Relaxed crystal structures

TaNb2Ge6 (C222), relaxed in r2SCAN:
{"group": "C222", "cell": {"a": 4.975, "b": 8.614, "c": 6.769}, "sites": [["Ta", "2b", 0.5, 0, 0], ["Nb", "4k", 0.25, 0.25, 0.3322], ["Ge", "4g", 0, 0.1633, 0], ["Ge", "8l", 0.2449, 0.9178, 0.3334]]}

TaNbAu2 (P4mm), relaxed in r2SCAN:
{"group": "P4mm", "cell": {"a": 3.429, "c": 6.008}, "sites": [["Ta", "1a", 0, 0, 0], ["Nb", "1b", 0.5, 0.5, 0.2608], ["Au", "1a", 0, 0, 0.507], ["Au", "1b", 0.5, 0.5, 0.7576]]}

Ta2NbAu2 (I4/mmm), relaxed in r2SCAN:
{"group": "I4/mmm", "cell": {"a": 3.39, "c": 15.3}, "sites": [["Nb", "2a", 0, 0, 0], ["Ta", "4e", 0, 0, 0.3991], ["Au", "4e", 0, 0, 0.1991]]}

Ta2NbAu4 (I4/mmm), relaxed in r2SCAN:
{"group": "I4/mmm", "cell": {"a": 3.422, "c": 21.046}, "sites": [["Nb", "2a", 0, 0, 0], ["Ta", "4e", 0, 0, 0.4284], ["Au", "4e", 0, 0, 0.1427], ["Au", "4e", 0, 0, 0.2861]]}

TaNb4Bi (Pmmn), relaxed in r2SCAN:
{"group": "Pmmn", "origin": 2, "cell": {"a": 3.329, "b": 4.484, "c": 17.186}, "sites": [["Ta", "2a", 0.25, 0.25, 0.0004], ["Nb", "2b", 0.25, 0.75, 0.1386], ["Nb", "2b", 0.25, 0.75, 0.8605], ["Nb", "2a", 0.25, 0.25, 0.2794], ["Nb", "2a", 0.25, 0.25, 0.7233], ["Bi", "2b", 0.25, 0.75, 0.4183]]}

TaNb4Pb (Pmmn), relaxed in r2SCAN:
{"group": "Pmmn", "origin": 2, "cell": {"a": 3.309, "b": 4.469, "c": 16.862}, "sites": [["Ta", "2a", 0.25, 0.25, 0.0003], ["Nb", "2b", 0.25, 0.75, 0.1416], ["Nb", "2b", 0.25, 0.75, 0.8581], ["Nb", "2a", 0.25, 0.25, 0.2839], ["Nb", "2a", 0.25, 0.25, 0.7158], ["Pb", "2b", 0.25, 0.75, 0.4371]]}

TaNb8Te (P21/c), relaxed in r2SCAN:
{"group": "P2_1/c", "cell": {"a": 26.688, "b": 4.495, "c": 6.743, "beta": 90.38}, "sites": [["Ta", "4e", -0.0006, 0.2503, 0.125], ["Nb", "4e", 0.0889, 0.7497, 0.1274], ["Nb", "4e", 0.9114, 0.7498, 0.1226], ["Nb", "4e", 0.1796, 0.2499, 0.1298], ["Nb", "4e", 0.8212, 0.2499, 0.1202], ["Nb", "4e", 0.2681, 0.7499, 0.1324], ["Nb", "4e", 0.7318, 0.7499, 0.1176], ["Nb", "4e", 0.3575, 0.2626, 0.1349], ["Nb", "4e", 0.6439, 0.25, 0.1151], ["Te", "4e", 0.438, 0.821, 0.1371]]}

Ta7Nb2Te (P21/c), relaxed in r2SCAN:
{"group": "P2_1/c", "cell": {"a": 26.267, "b": 4.605, "c": 6.734, "beta": 90.71}, "sites": [["Ta", "4e", -0.0004, 0.2505, 0.125], ["Ta", "4e", 0.0889, 0.7497, 0.1295], ["Ta", "4e", 0.9112, 0.7499, 0.1206], ["Ta", "4e", 0.1782, 0.2502, 0.134], ["Ta", "4e", 0.8228, 0.2502, 0.1161], ["Ta", "4e", 0.2656, 0.7509, 0.1385], ["Ta", "4e", 0.7341, 0.7498, 0.1116], ["Nb", "4e", 0.3542, 0.269, 0.1429], ["Nb", "4e", 0.6463, 0.2502, 0.1072], ["Te", "4e", 0.4364, 0.8458, 0.1467]]}

Ta3Nb2Te (P21/c), relaxed in r2SCAN:
{"group": "P2_1/c", "cell": {"a": 16.823, "b": 4.553, "c": 6.835, "beta": 90.72}, "sites": [["Ta", "4e", 0.0011, 0.2502, 0.125], ["Ta", "4e", 0.1369, 0.7507, 0.1294], ["Ta", "4e", 0.8626, 0.7489, 0.1207], ["Nb", "4e", 0.2751, 0.2673, 0.1339], ["Nb", "4e", 0.7255, 0.2499, 0.1162], ["Te", "4e", 0.4029, 0.8245, 0.1381]]}

Ta5Nb2Te (P21/c), relaxed in r2SCAN:
{"group": "P2_1/c", "cell": {"a": 21.576, "b": 4.585, "c": 6.766, "beta": 90.77}, "sites": [["Ta", "4e", -0.0004, 0.7497, 0.1249], ["Ta", "4e", 0.1087, 0.2503, 0.1295], ["Ta", "4e", 0.8918, 0.25, 0.1205], ["Ta", "4e", 0.2157, 0.7506, 0.1339], ["Ta", "4e", 0.7847, 0.7503, 0.1162], ["Nb", "4e", 0.3237, 0.2681, 0.1384], ["Nb", "4e", 0.6774, 0.2498, 0.1117], ["Te", "4e", 0.4233, 0.837, 0.1425]]}

Ta5Nb2Te (P4/nmm), relaxed in r2SCAN:
{"group": "P4/nmm", "origin": 2, "cell": {"a": 3.379, "c": 27.458}, "sites": [["Ta", "2c", 0.25, 0.25, 0.0293], ["Ta", "2c", 0.25, 0.25, 0.912], ["Ta", "2c", 0.25, 0.25, 0.1464], ["Ta", "2c", 0.25, 0.25, 0.7955], ["Ta", "2c", 0.25, 0.25, 0.2639], ["Nb", "2c", 0.25, 0.25, 0.6781], ["Nb", "2c", 0.25, 0.25, 0.3789], ["Te", "2c", 0.25, 0.25, 0.564]]}

Ta5Nb2Te (Pmmm), relaxed in r2SCAN:
{"group": "Pmmm", "cell": {"a": 5.331, "b": 5.29, "c": 5.233}, "sites": [["Te", "1a", 0, 0, 0], ["Ta", "1h", 0.5, 0.5, 0.5], ["Ta", "2j", 0.2555, 0, 0.5], ["Ta", "2o", 0.5, 0.2544, 0], ["Nb", "2r", 0, 0.5, 0.2556]]}
